Relaxed point defects in GeSn2O6 (Pbcn)

Each is one defect in a periodic cell, named by the atoms that it adds and removes. Nearby atoms may have rearranged, and its site needn't be the most stable one. Unless it was free, the lattice is the bulk crystal's, which may come from another functional.

One interstitial Sn atom (Ge16O96Sn33, charge +2), loosely relaxed in r2SCAN:
145
Lattice="0 -11.1766 0 0 -5.5883 10.133 -13.8569 0 0" pbc="T T T"
O -10.497 -8.932 0.289
O -10.285 -6.134 0.303
O -10.488 -3.313 0.281
O -10.316 -0.548 0.313
O -5.941 -8.955 0.381
O -1.01 -6.112 0.351
O -5.902 -3.32 0.377
O -0.989 -0.545 0.365
O -1.179 -9.063 0.538
O -5.757 -6.258 0.468
O -1.105 -3.44 0.614
O -5.783 -0.676 0.575
Sn -11.632 -7.377 1.132
Ge -0.017 -10.329 1.242
Sn -9.198 -10.211 1.193
Ge -6.916 -7.501 1.213
Sn -9.182 -4.602 1.155
Sn -11.614 -1.812 1.211
Sn -2.243 -7.399 1.319
Ge -13.838 -4.74 1.288
Sn -4.656 -4.623 1.337
Ge -6.941 -1.914 1.319
Sn -4.674 -10.189 1.376
Sn -2.225 -1.788 1.399
O -12.753 -9.029 1.92
O -8.076 -6.267 1.958
O -12.678 -3.474 1.995
O -8.098 -11.848 2.066
O -12.842 -11.698 2.182
O -3.572 -11.722 2.228
O -7.953 -8.911 2.156
O -12.863 -6.131 2.168
O -3.539 -6.136 2.221
O -7.915 -3.368 2.15
O -3.36 -3.342 2.246
O -3.369 -8.9 2.251
O -10.537 -7.809 2.772
O -10.283 -5.02 2.812
O -10.487 -2.232 2.846
O -10.263 -10.586 2.896
O -0.98 -10.611 2.869
O -5.903 -7.811 2.854
O -0.98 -5.002 2.897
O -5.946 -2.262 2.909
O -5.748 -4.941 3.045
O -5.78 -10.493 3.116
O -1.191 -7.633 3.072
O -1.16 -2.083 3.104
Sn -11.71 -9.332 3.602
Ge -6.933 -9.159 3.679
Sn -9.189 -6.583 3.662
Sn -11.602 -3.771 3.708
Ge -6.943 -3.72 3.747
Sn -9.202 -12.171 3.775
Ge -13.844 -12.01 3.8
Sn -2.162 -9.303 3.836
Ge -0.004 -6.386 3.78
Sn -4.658 -12.206 3.858
Sn -4.63 -6.576 3.877
Sn -2.245 -3.769 3.887
O -12.693 -13.274 4.512
O -12.786 -7.691 4.495
O -8.091 -4.962 4.515
O -3.454 -10.678 4.634
O -7.934 -13.498 4.711
O -12.873 -10.589 4.694
O -8.1 -10.448 4.666
O -7.857 -7.82 4.695
O -12.846 -5.025 4.719
O -3.373 -13.448 4.791
O -3.515 -5.084 4.782
O -3.402 -7.929 4.893
O -10.575 -8.74 5.165
O -10.327 -6.137 5.312
O -10.342 -11.705 5.419
O -0.977 -11.733 5.427
O -0.98 -6.112 5.413
O -5.925 -3.521 5.389
O -10.496 -3.334 5.361
O -5.882 -9.079 5.486
O -5.774 -12.085 5.616
O -5.7 -6.328 5.614
O -1.149 -3.478 5.598
O -1.224 -9.099 5.663
Sn -11.702 -7.329 6.195
Sn -9.231 -4.663 6.214
Ge -6.929 -13.475 6.331
Sn -11.66 -13.027 6.254
Sn -6.92 -10.643 6.335
Ge 0 -10.34 6.333
Sn -9.707 -9.991 6.321
Sn -4.135 -9.98 6.333
Ge -6.929 -7.441 6.332
Ge 0.001 -4.719 6.333
Sn -2.198 -13.024 6.411
Sn -4.625 -4.662 6.45
Sn -2.155 -7.325 6.471
O -8.084 -12.078 7.044
O -12.637 -9.098 7.005
O -12.709 -14.655 7.069
O -8.155 -6.329 7.054
O -12.876 -11.731 7.24
O -3.517 -11.7 7.242
O -7.973 -9.081 7.174
O -7.934 -14.695 7.275
O -3.362 -14.507 7.306
O -12.874 -6.11 7.253
O -3.528 -6.133 7.356
O -3.284 -8.732 7.507
O -10.455 -7.924 7.774
O -10.482 -13.447 7.872
O -10.341 -5.083 7.882
O -1.013 -5.027 7.943
O -5.926 -13.495 7.953
O -10.397 -10.674 8.022
O -0.988 -10.591 7.968
O -5.757 -10.444 8.007
O -6.002 -7.818 7.97
O -5.767 -4.959 8.148
O -1.162 -13.274 8.151
O -1.067 -7.691 8.169
Sn -11.609 -14.946 8.778
Sn -9.198 -12.204 8.805
Sn -11.69 -9.303 8.825
Sn -9.228 -6.576 8.789
Ge -6.914 -14.895 8.918
Sn -4.655 -12.168 8.89
Ge -0.012 -12.01 8.863
Ge -13.85 -6.387 8.885
Sn -2.253 -14.946 8.957
Ge -6.92 -9.16 8.987
Sn -4.669 -6.581 9.003
Sn -2.145 -9.33 9.064
O -8.076 -10.494 9.548
O -8.109 -16.12 9.617
O -12.695 -13.26 9.559
O -12.663 -7.635 9.592
O -12.877 -16.177 9.765
O -7.912 -13.439 9.755
O -3.367 -13.406 9.816
O -12.877 -10.607 9.791
O -3.591 -10.585 9.768
O -7.954 -7.812 9.811
O -3.575 -16.195 9.851
O -3.318 -7.805 9.892

One interstitial Sn atom (Ge16O96Sn33, charge +3, atomic moments summing to 0.9 μB), loosely relaxed in r2SCAN:
145
Lattice="0 -11.1766 0 0 -5.5883 10.133 -13.8569 0 0" pbc="T T T"
O -10.497 -8.932 0.287
O -10.28 -6.134 0.299
O -10.487 -3.313 0.28
O -10.312 -0.55 0.313
O -5.943 -8.956 0.383
O -1.01 -6.11 0.35
O -5.903 -3.323 0.374
O -0.991 -0.544 0.365
O -1.181 -9.062 0.537
O -5.757 -6.26 0.467
O -1.107 -3.439 0.615
O -5.783 -0.679 0.574
Sn -11.631 -7.376 1.132
Ge -0.018 -10.328 1.242
Sn -9.2 -10.211 1.193
Ge -6.915 -7.503 1.214
Sn -9.182 -4.602 1.153
Sn -11.617 -1.812 1.21
Sn -2.24 -7.399 1.32
Ge -13.838 -4.74 1.289
Sn -4.655 -4.623 1.339
Ge -6.941 -1.916 1.318
Sn -4.674 -10.189 1.378
Sn -2.225 -1.787 1.399
O -12.751 -9.028 1.919
O -8.073 -6.27 1.959
O -12.676 -3.474 1.995
O -8.098 -11.85 2.067
O -7.914 -3.369 2.149
O -12.842 -11.697 2.183
O -3.576 -11.722 2.232
O -7.953 -8.913 2.16
O -12.863 -6.131 2.168
O -3.542 -6.139 2.221
O -3.362 -3.342 2.247
O -3.371 -8.9 2.253
O -10.533 -7.809 2.771
O -10.279 -5.019 2.812
O -10.488 -2.232 2.845
O -10.259 -10.585 2.898
O -0.981 -10.61 2.871
O -5.904 -7.814 2.859
O -0.98 -5.003 2.897
O -5.947 -2.263 2.909
O -5.749 -4.942 3.046
O -5.784 -10.493 3.119
O -1.193 -7.633 3.074
O -1.162 -2.082 3.105
Sn -11.711 -9.331 3.6
Ge -6.936 -9.162 3.68
Sn -9.189 -6.582 3.662
Sn -11.603 -3.772 3.708
Ge -6.942 -3.72 3.747
Sn -9.204 -12.173 3.773
Ge -13.844 -12.01 3.801
Sn -2.161 -9.302 3.836
Ge -0.004 -6.387 3.779
Sn -4.66 -12.209 3.859
Sn -4.628 -6.577 3.878
Sn -2.244 -3.77 3.888
O -12.689 -13.271 4.513
O -12.784 -7.691 4.495
O -8.089 -4.962 4.517
O -3.465 -10.676 4.638
O -7.932 -13.495 4.711
O -12.871 -10.588 4.695
O -8.1 -10.443 4.671
O -7.85 -7.824 4.699
O -12.845 -5.026 4.72
O -3.375 -13.446 4.791
O -3.519 -5.084 4.783
O -3.406 -7.933 4.898
O -10.571 -8.736 5.16
O -10.322 -6.14 5.311
O -10.331 -11.7 5.424
O -0.979 -11.73 5.426
O -0.98 -6.111 5.413
O -5.926 -3.52 5.39
O -10.494 -3.332 5.36
O -5.875 -9.09 5.497
O -5.774 -12.083 5.617
O -5.7 -6.335 5.615
O -1.151 -3.476 5.598
O -1.228 -9.1 5.664
Sn -11.703 -7.326 6.194
Sn -9.232 -4.663 6.214
Ge -6.929 -13.476 6.332
Sn -11.659 -13.025 6.254
Sn -6.923 -10.647 6.335
Ge 0 -10.339 6.333
Sn -9.715 -9.981 6.322
Sn -4.129 -9.972 6.332
Ge -6.928 -7.444 6.333
Ge 0 -4.717 6.332
Sn -2.199 -13.023 6.41
Sn -2.153 -7.323 6.472
Sn -4.623 -4.661 6.45
O -8.082 -12.079 7.045
O -12.632 -9.099 7.003
O -12.707 -14.654 7.069
O -8.154 -6.335 7.053
O -12.874 -11.729 7.24
O -3.527 -11.694 7.238
O -7.98 -9.091 7.166
O -7.933 -14.695 7.275
O -3.365 -14.505 7.307
O -12.874 -6.11 7.252
O -3.534 -6.137 7.357
O -3.288 -8.731 7.511
O -10.451 -7.929 7.768
O -10.48 -13.446 7.872
O -10.338 -5.083 7.881
O -1.014 -5.027 7.943
O -5.926 -13.492 7.952
O -10.387 -10.672 8.019
O -0.988 -10.59 7.968
O -5.756 -10.439 8
O -6.007 -7.823 7.967
O -1.166 -13.27 8.149
O -5.769 -4.959 8.146
O -1.07 -7.691 8.168
Sn -11.611 -14.946 8.777
Sn -9.197 -12.208 8.805
Sn -11.69 -9.303 8.826
Sn -9.229 -6.577 8.788
Ge -6.915 -14.895 8.918
Sn -4.653 -12.17 8.891
Ge -0.011 -12.009 8.863
Ge -13.851 -6.387 8.885
Sn -2.253 -14.947 8.956
Ge -6.919 -9.162 8.986
Sn -4.669 -6.58 9.004
Sn -2.144 -9.33 9.066
O -8.072 -10.493 9.545
O -8.108 -16.119 9.618
O -12.692 -13.259 9.558
O -12.661 -7.634 9.589
O -12.877 -16.178 9.765
O -7.909 -13.438 9.755
O -3.367 -13.405 9.816
O -12.877 -10.607 9.79
O -3.597 -10.584 9.766
O -7.953 -7.814 9.806
O -3.579 -16.193 9.851
O -3.321 -7.805 9.892

O in place of one Ge atom (Ge15O97Sn32, charge +2, atomic moments summing to 1.6 μB), loosely relaxed in r2SCAN:
144
Lattice="0 -11.1766 0 0 -5.5883 10.133 -13.8569 0 0" pbc="T T T"
O -10.236 -6.099 0.239
O -10.582 -8.944 0.343
O -10.496 -3.35 0.287
O -0.96 -0.633 0.299
O -10.333 -0.546 0.265
O -5.921 -8.939 0.362
O -0.985 -6.149 0.363
O -5.935 -3.325 0.359
O -1.159 -3.504 0.537
O -0.905 -8.911 0.589
O -5.756 -6.289 0.556
O -5.741 -0.676 0.559
Sn -11.572 -7.265 1.1
Sn -9.188 -10.194 1.163
Sn -9.143 -4.584 1.168
Sn -11.644 -1.836 1.167
O -0.005 -9.691 1.277
Ge -6.929 -7.544 1.266
Ge -0.001 -4.746 1.266
Ge -6.929 -1.927 1.265
Sn -4.67 -10.193 1.369
Sn -2.287 -7.266 1.432
Sn -4.714 -4.583 1.364
Sn -2.215 -1.834 1.365
O -8.117 -11.854 1.973
O -12.951 -8.911 1.951
O -8.1 -6.29 1.977
O -12.701 -3.505 1.996
O -12.891 -11.807 2.237
O -7.938 -8.938 2.171
O -3.277 -8.944 2.19
O -12.871 -6.147 2.171
O -7.924 -3.324 2.174
O -3.364 -3.348 2.246
O -3.526 -11.723 2.266
O -3.619 -6.097 2.295
O -10.363 -10.638 2.785
O -10.577 -7.848 2.782
O -10.304 -5.06 2.786
O -10.499 -2.25 2.812
O -5.926 -7.835 2.885
O -1.028 -5.069 2.884
O -5.938 -2.219 2.889
O -1.224 -10.827 3
O -5.757 -10.479 3.074
O -1.159 -7.713 3.085
O -5.799 -4.882 3.073
O -1.155 -2.164 3.089
Sn -9.18 -12.163 3.695
Sn -11.6 -9.379 3.739
Sn -9.184 -6.578 3.686
Sn -11.601 -3.782 3.707
Ge -0.003 -12.096 3.826
Ge -6.93 -9.227 3.792
Ge -0.001 -6.433 3.811
Ge -6.941 -3.621 3.799
Sn -4.686 -12.153 3.902
Sn -2.301 -9.332 3.934
Sn -4.756 -6.534 3.919
Sn -2.266 -3.794 3.909
O -12.687 -13.314 4.55
O -8.108 -10.487 4.484
O -12.7 -7.723 4.498
O -8.098 -4.9 4.493
O -12.941 -10.592 4.633
O -7.925 -13.409 4.704
O -7.926 -7.826 4.689
O -12.868 -5.04 4.696
O -3.351 -13.41 4.777
O -3.596 -10.613 4.795
O -3.388 -7.793 4.767
O -3.6 -5.032 4.795
O -10.306 -11.713 5.333
O -10.475 -8.934 5.348
O -10.293 -6.153 5.335
O -5.949 -8.946 5.427
O -1.003 -6.152 5.433
O -10.478 -3.355 5.356
O -5.937 -3.354 5.425
O -0.974 -11.775 5.464
O -5.768 -11.874 5.615
O -1.184 -9.08 5.619
O -5.789 -6.275 5.641
O -1.176 -3.513 5.636
Sn -11.592 -12.999 6.235
Sn -9.147 -10.206 6.22
Sn -11.607 -7.418 6.229
Sn -9.144 -4.627 6.217
Ge -6.916 -13.141 6.33
Ge -0.017 -10.341 6.335
Ge -6.941 -7.552 6.335
Ge -13.84 -4.753 6.33
Sn -2.251 -13.006 6.437
Sn -4.712 -10.215 6.447
Sn -2.265 -7.41 6.43
Sn -4.71 -4.616 6.445
O -12.675 -14.669 7.047
O -8.066 -11.864 7.025
O -12.683 -9.102 7.03
O -8.087 -6.286 7.05
O -7.911 -14.533 7.239
O -12.853 -11.741 7.233
O -7.923 -8.942 7.24
O -12.884 -6.188 7.2
O -3.383 -14.522 7.318
O -3.563 -11.74 7.331
O -3.382 -8.942 7.31
O -3.548 -6.122 7.333
O -10.468 -13.383 7.896
O -10.26 -10.623 7.867
O -10.504 -7.823 7.887
O -10.263 -5.026 7.866
O -5.929 -13.415 7.974
O -0.991 -10.629 7.967
O -5.931 -7.821 7.959
O -0.914 -5.003 8.035
O -1.169 -7.725 8.114
O -1.156 -13.311 8.166
O -5.762 -10.487 8.17
O -5.752 -4.898 8.178
Sn -11.555 -14.921 8.73
Sn -9.102 -12.123 8.745
Sn -11.592 -9.384 8.754
Sn -9.171 -6.564 8.762
Ge -13.854 -6.51 8.84
Sn -2.257 -14.967 8.927
Ge -6.928 -14.815 8.872
Ge 0 -12.022 8.853
Ge -6.917 -9.21 8.865
Sn -4.675 -12.164 8.978
Sn -2.256 -9.369 8.957
Sn -4.678 -6.573 8.969
O -8.103 -16.068 9.59
O -12.698 -13.304 9.579
O -8.06 -10.471 9.59
O -12.701 -7.757 9.575
O -12.632 -16.416 9.662
O -7.929 -13.423 9.777
O -12.832 -10.659 9.779
O -7.919 -7.807 9.774
O -3.497 -16.225 9.878
O -3.278 -13.434 9.88
O -3.556 -10.646 9.876
O -3.357 -7.836 9.851

O in place of one Ge atom (Ge15O97Sn32, charge -2), loosely relaxed in r2SCAN:
144
Lattice="0 -11.1766 0 0 -5.5883 10.133 -13.8569 0 0" pbc="T T T"
O -1.134 -0.517 0.175
O -10.51 -8.935 0.292
O -10.264 -6.111 0.267
O -10.512 -3.309 0.297
O -10.22 -0.582 0.316
O -5.932 -8.927 0.361
O -0.999 -6.116 0.365
O -5.943 -3.343 0.361
O -0.942 -8.804 0.539
O -5.8 -0.668 0.52
O -5.751 -6.274 0.554
O -1.161 -3.471 0.557
Sn -11.601 -7.341 1.105
Sn -9.169 -10.191 1.155
Sn -9.192 -4.561 1.16
Sn -11.71 -1.692 1.167
Ge -6.929 -7.525 1.263
Ge 0 -4.721 1.264
Ge -6.929 -1.937 1.264
Sn -4.692 -10.195 1.371
O -0.117 -9.653 1.376
Sn -2.251 -7.34 1.412
Sn -4.666 -4.564 1.364
Sn -2.153 -1.701 1.376
O -12.843 -8.856 1.946
O -8.065 -11.848 2.001
O -8.105 -6.275 1.973
O -12.694 -3.475 1.972
O -3.661 -11.777 2.2
O -3.316 -8.958 2.213
O -7.927 -8.926 2.166
O -12.857 -6.124 2.155
O -7.919 -3.343 2.168
O -3.346 -3.32 2.237
O -3.593 -6.12 2.259
O -12.743 -11.695 2.372
O -10.262 -10.583 2.82
O -10.565 -7.846 2.785
O -10.299 -5.032 2.808
O -10.475 -2.243 2.783
O -5.931 -7.817 2.892
O -1.021 -5.063 2.868
O -5.936 -2.231 2.898
O -1.286 -10.909 3.101
O -5.783 -10.474 3.08
O -1.177 -7.698 3.103
O -5.774 -4.891 3.068
O -1.093 -2.222 3.055
Sn -11.701 -9.427 3.638
Sn -9.188 -12.16 3.69
Sn -9.208 -6.586 3.671
Sn -11.622 -3.728 3.679
Ge -0.018 -12.023 3.776
Ge -6.938 -9.222 3.798
Ge -13.854 -6.435 3.777
Ge -6.928 -3.634 3.795
Sn -4.675 -12.153 3.904
Sn -2.227 -9.41 3.902
Sn -4.692 -6.558 3.91
Sn -2.236 -3.765 3.876
O -8.092 -10.492 4.517
O -12.713 -7.72 4.479
O -8.089 -4.909 4.495
O -12.709 -13.308 4.563
O -7.922 -13.415 4.7
O -12.912 -10.603 4.732
O -7.932 -7.822 4.688
O -12.862 -5.032 4.659
O -3.347 -13.412 4.788
O -3.628 -10.608 4.794
O -3.363 -7.838 4.762
O -3.582 -5.02 4.773
O -10.528 -8.97 5.294
O -10.279 -6.18 5.342
O -10.485 -3.362 5.339
O -10.293 -11.751 5.354
O -5.948 -8.945 5.432
O -1.013 -6.152 5.386
O -5.93 -3.363 5.43
O -0.952 -11.812 5.542
O -5.78 -11.878 5.616
O -1.176 -9.099 5.64
O -5.773 -6.279 5.619
O -1.173 -3.519 5.61
Sn -11.626 -13.018 6.25
Sn -9.199 -10.198 6.215
Sn -11.631 -7.453 6.198
Sn -9.165 -4.628 6.21
Ge -6.93 -13.138 6.33
Ge -6.931 -7.55 6.33
Ge -13.84 -4.777 6.299
Ge -0.015 -10.363 6.362
Sn -4.694 -10.213 6.449
Sn -2.229 -7.429 6.413
Sn -4.664 -4.612 6.444
Sn -2.231 -13.044 6.464
O -12.685 -14.684 7.022
O -8.086 -11.867 7.041
O -8.078 -6.29 7.047
O -12.689 -9.101 7.057
O -12.894 -6.208 7.136
O -7.911 -14.536 7.227
O -7.929 -8.952 7.228
O -3.579 -11.766 7.317
O -12.836 -11.732 7.275
O -3.373 -8.947 7.322
O -3.566 -6.164 7.306
O -3.338 -14.557 7.363
O -10.482 -13.429 7.886
O -10.28 -10.604 7.888
O -10.503 -7.826 7.866
O -10.239 -5.026 7.863
O -0.964 -5.019 7.92
O -5.924 -13.412 7.967
O -0.997 -10.617 7.997
O -5.935 -7.827 7.958
O -1.146 -7.709 8.104
O -5.768 -4.904 8.142
O -1.144 -13.306 8.184
O -5.771 -10.495 8.162
Sn -11.626 -14.993 8.757
Sn -9.167 -12.144 8.75
Sn -11.62 -9.341 8.79
Sn -9.184 -6.565 8.758
Ge -6.922 -14.811 8.86
Ge 0.001 -12.016 8.878
Ge -6.931 -9.221 8.863
Ge -13.849 -6.406 8.904
Sn -2.164 -15.013 9.014
Sn -4.652 -12.172 8.986
Sn -2.232 -9.311 8.982
Sn -4.668 -6.575 8.971
O -12.659 -13.265 9.541
O -12.648 -16.408 9.604
O -8.079 -16.063 9.578
O -8.084 -10.478 9.589
O -12.747 -7.77 9.603
O -3.599 -16.169 9.836
O -7.919 -13.4 9.762
O -12.841 -10.635 9.788
O -3.559 -10.62 9.849
O -7.924 -7.819 9.762
O -3.293 -13.432 9.866
O -3.385 -7.834 9.881

O in place of one Ge atom (Ge15O97Sn32, charge +1, atomic moments summing to 0.9 μB), loosely relaxed in r2SCAN:
144
Lattice="0 -11.1766 0 0 -5.5883 10.133 -13.8569 0 0" pbc="T T T"
O -10.575 -8.953 0.339
O -10.245 -6.11 0.25
O -10.498 -3.352 0.286
O -10.272 -0.572 0.293
O -1.021 -0.619 0.276
O -5.921 -8.939 0.363
O -0.989 -6.145 0.364
O -5.934 -3.334 0.361
O -1.163 -3.499 0.546
O -5.76 -0.675 0.544
O -0.914 -8.919 0.596
O -5.754 -6.291 0.553
Sn -11.587 -7.292 1.1
Sn -9.184 -10.201 1.164
Sn -9.153 -4.587 1.168
Sn -11.64 -1.814 1.153
O -0.002 -9.72 1.272
Ge -6.929 -7.544 1.266
Ge 0 -4.741 1.266
Ge -6.928 -1.933 1.267
Sn -4.673 -10.199 1.368
Sn -2.271 -7.292 1.431
Sn -4.705 -4.589 1.364
Sn -2.222 -1.821 1.379
O -12.942 -8.919 1.946
O -8.092 -11.852 1.992
O -8.101 -6.29 1.98
O -12.698 -3.501 1.988
O -12.845 -11.799 2.246
O -3.577 -11.745 2.243
O -7.938 -8.938 2.171
O -3.287 -8.949 2.196
O -12.868 -6.146 2.169
O -3.364 -3.352 2.248
O -7.923 -3.334 2.172
O -3.61 -6.109 2.284
O -10.343 -10.627 2.799
O -10.579 -7.845 2.786
O -10.304 -5.052 2.795
O -10.491 -2.248 2.805
O -5.929 -7.832 2.888
O -1.021 -5.061 2.883
O -5.937 -2.229 2.892
O -1.169 -10.778 2.991
O -5.763 -10.477 3.076
O -1.16 -7.7 3.093
O -5.792 -4.891 3.076
O -1.152 -2.158 3.086
Sn -9.182 -12.163 3.698
Sn -11.621 -9.38 3.722
Sn -9.191 -6.577 3.687
Sn -11.611 -3.764 3.7
Ge -0.005 -12.054 3.796
Ge -6.933 -9.227 3.794
Ge -13.856 -6.429 3.806
Ge -6.938 -3.629 3.799
Sn -4.689 -12.152 3.901
Sn -2.267 -9.356 3.92
Sn -4.734 -6.548 3.919
Sn -2.255 -3.786 3.905
O -12.697 -13.298 4.543
O -8.105 -10.488 4.496
O -12.702 -7.717 4.5
O -8.099 -4.901 4.5
O -7.923 -13.412 4.705
O -12.905 -10.603 4.671
O -7.928 -7.825 4.69
O -12.866 -5.035 4.691
O -3.355 -13.411 4.777
O -3.595 -10.615 4.789
O -3.371 -7.811 4.765
O -3.59 -5.032 4.789
O -10.3 -11.727 5.345
O -10.485 -8.939 5.34
O -10.293 -6.157 5.34
O -5.947 -8.945 5.428
O -0.999 -6.151 5.426
O -10.485 -3.357 5.353
O -5.936 -3.358 5.428
O -0.978 -11.763 5.458
O -5.77 -11.874 5.617
O -1.174 -9.078 5.625
O -5.784 -6.278 5.635
O -1.173 -3.505 5.626
Sn -11.606 -13.006 6.24
Sn -9.162 -10.206 6.224
Sn -11.612 -7.422 6.23
Sn -9.156 -4.625 6.223
Ge -6.919 -13.14 6.331
Ge -0.011 -10.341 6.336
Ge -6.939 -7.552 6.335
Ge -13.846 -4.752 6.326
Sn -2.243 -13.007 6.433
Sn -4.702 -10.212 6.444
Sn -2.25 -7.414 6.429
Sn -4.696 -4.615 6.442
O -12.687 -14.668 7.042
O -8.073 -11.868 7.033
O -12.685 -9.097 7.037
O -8.086 -6.286 7.05
O -7.913 -14.533 7.239
O -12.857 -11.739 7.239
O -7.924 -8.946 7.238
O -12.877 -6.176 7.198
O -3.372 -14.524 7.325
O -3.563 -11.744 7.325
O -3.373 -8.943 7.313
O -3.556 -6.136 7.323
O -10.488 -13.405 7.905
O -10.271 -10.623 7.874
O -10.501 -7.826 7.886
O -10.265 -5.029 7.875
O -5.927 -13.414 7.973
O -0.993 -10.625 7.97
O -5.932 -7.825 7.959
O -0.956 -5.018 7.988
O -1.156 -7.706 8.123
O -1.153 -13.304 8.162
O -5.761 -10.489 8.165
O -5.753 -4.897 8.169
Sn -9.126 -12.139 8.746
Sn -11.599 -14.955 8.75
Sn -11.604 -9.374 8.761
Sn -9.17 -6.565 8.764
Sn -2.232 -14.967 8.94
Ge -6.926 -14.815 8.871
Ge -0.001 -12.017 8.858
Ge -6.92 -9.217 8.866
Ge -13.837 -6.463 8.861
Sn -4.667 -12.164 8.977
Sn -2.244 -9.352 8.963
Sn -4.677 -6.572 8.966
O -8.094 -16.067 9.588
O -12.699 -13.29 9.573
O -8.068 -10.479 9.588
O -12.709 -7.756 9.579
O -12.695 -16.372 9.669
O -7.926 -13.419 9.776
O -12.839 -10.65 9.78
O -7.917 -7.816 9.772
O -3.513 -16.214 9.865
O -3.275 -13.432 9.876
O -3.554 -10.639 9.868
O -3.362 -7.833 9.856

O in place of one Ge atom (Ge15O97Sn32, charge -1, atomic moments summing to 0.9 μB), loosely relaxed in r2SCAN:
144
Lattice="0 -11.1766 0 0 -5.5883 10.133 -13.8569 0 0" pbc="T T T"
O -1.131 -0.528 0.181
O -10.547 -8.946 0.319
O -10.258 -6.107 0.261
O -10.513 -3.319 0.3
O -10.243 -0.572 0.307
O -5.93 -8.929 0.361
O -0.993 -6.14 0.37
O -5.944 -3.343 0.36
O -1.162 -3.483 0.547
O -5.786 -0.673 0.533
O -0.933 -8.896 0.575
O -5.748 -6.281 0.555
Sn -11.592 -7.318 1.102
Sn -9.172 -10.195 1.156
Sn -9.182 -4.565 1.166
Sn -11.685 -1.729 1.18
O -0.012 -9.739 1.273
Ge -6.93 -7.531 1.265
Ge -0.001 -4.727 1.264
Ge -6.93 -1.937 1.265
Sn -2.175 -1.728 1.348
Sn -4.688 -10.195 1.372
Sn -2.267 -7.317 1.424
Sn -4.677 -4.565 1.362
O -8.073 -11.85 1.997
O -12.913 -8.903 1.951
O -8.109 -6.282 1.975
O -12.699 -3.485 1.983
O -3.616 -11.749 2.223
O -7.932 -8.928 2.168
O -3.31 -8.946 2.207
O -12.865 -6.14 2.158
O -7.918 -3.342 2.17
O -3.349 -3.319 2.231
O -12.733 -11.708 2.345
O -3.6 -6.107 2.27
O -10.265 -10.59 2.821
O -10.587 -7.852 2.786
O -10.306 -5.046 2.803
O -10.466 -2.257 2.795
O -5.931 -7.82 2.892
O -1.017 -5.052 2.873
O -5.935 -2.23 2.895
O -1.166 -10.77 3.037
O -5.776 -10.475 3.08
O -1.174 -7.689 3.093
O -5.779 -4.89 3.069
O -1.129 -2.158 3.06
Sn -9.181 -12.162 3.694
Sn -11.662 -9.431 3.68
Sn -9.208 -6.587 3.676
Sn -11.616 -3.739 3.691
Ge -13.85 -12.012 3.759
Ge -6.936 -9.223 3.799
Ge 0 -6.432 3.788
Ge -6.931 -3.633 3.797
Sn -4.676 -12.154 3.899
Sn -2.246 -9.386 3.913
Sn -4.706 -6.55 3.914
Sn -2.242 -3.754 3.876
O -8.092 -10.491 4.516
O -12.713 -7.73 4.477
O -8.095 -4.907 4.495
O -12.71 -13.309 4.555
O -7.921 -13.415 4.702
O -12.887 -10.613 4.738
O -7.932 -7.823 4.689
O -12.858 -5.039 4.671
O -3.355 -13.413 4.79
O -3.614 -10.612 4.79
O -3.365 -7.823 4.763
O -3.582 -5.017 4.773
O -10.511 -8.956 5.313
O -10.287 -6.175 5.342
O -10.485 -3.362 5.35
O -10.292 -11.744 5.352
O -5.947 -8.944 5.431
O -1.006 -6.154 5.397
O -5.933 -3.363 5.43
O -0.97 -11.784 5.494
O -5.775 -11.877 5.615
O -1.173 -9.088 5.636
O -5.777 -6.277 5.624
O -1.17 -3.511 5.607
Sn -11.622 -13.011 6.243
Sn -9.189 -10.201 6.221
Sn -11.633 -7.443 6.208
Sn -9.161 -4.629 6.215
Ge -6.926 -13.138 6.33
Ge -6.934 -7.549 6.332
Ge -13.842 -4.769 6.305
Ge -0.017 -10.356 6.355
Sn -4.698 -10.217 6.445
Sn -2.236 -7.421 6.419
Sn -4.671 -4.611 6.441
Sn -2.226 -13.031 6.452
O -12.688 -14.677 7.025
O -8.08 -11.866 7.04
O -8.084 -6.29 7.048
O -12.69 -9.1 7.056
O -7.915 -14.532 7.231
O -7.928 -8.952 7.232
O -12.889 -6.195 7.165
O -3.35 -14.543 7.349
O -3.572 -11.763 7.32
O -12.852 -11.742 7.264
O -3.375 -8.95 7.312
O -3.565 -6.155 7.311
O -10.491 -13.414 7.896
O -10.28 -10.607 7.887
O -10.503 -7.825 7.871
O -10.248 -5.026 7.869
O -0.974 -5.025 7.92
O -5.925 -13.412 7.97
O -1.004 -10.629 7.987
O -5.937 -7.827 7.957
O -1.149 -7.719 8.105
O -5.771 -4.903 8.143
O -1.144 -13.317 8.183
O -5.766 -10.495 8.165
Sn -11.613 -14.976 8.748
Sn -9.155 -12.139 8.748
Sn -11.617 -9.342 8.786
Sn -9.184 -6.566 8.763
Ge -6.924 -14.811 8.862
Ge -0.002 -12.019 8.872
Ge -6.929 -9.221 8.863
Ge -0.009 -6.422 8.902
Sn -2.196 -15.021 8.981
Sn -4.652 -12.175 8.984
Sn -2.242 -9.327 8.97
Sn -4.68 -6.573 8.967
O -12.699 -16.356 9.622
O -8.085 -16.064 9.58
O -12.681 -13.277 9.564
O -8.082 -10.478 9.59
O -12.73 -7.747 9.601
O -3.598 -16.176 9.838
O -7.926 -13.407 9.767
O -12.845 -10.639 9.785
O -7.923 -7.818 9.765
O -3.269 -13.439 9.871
O -3.554 -10.634 9.857
O -3.394 -7.844 9.864
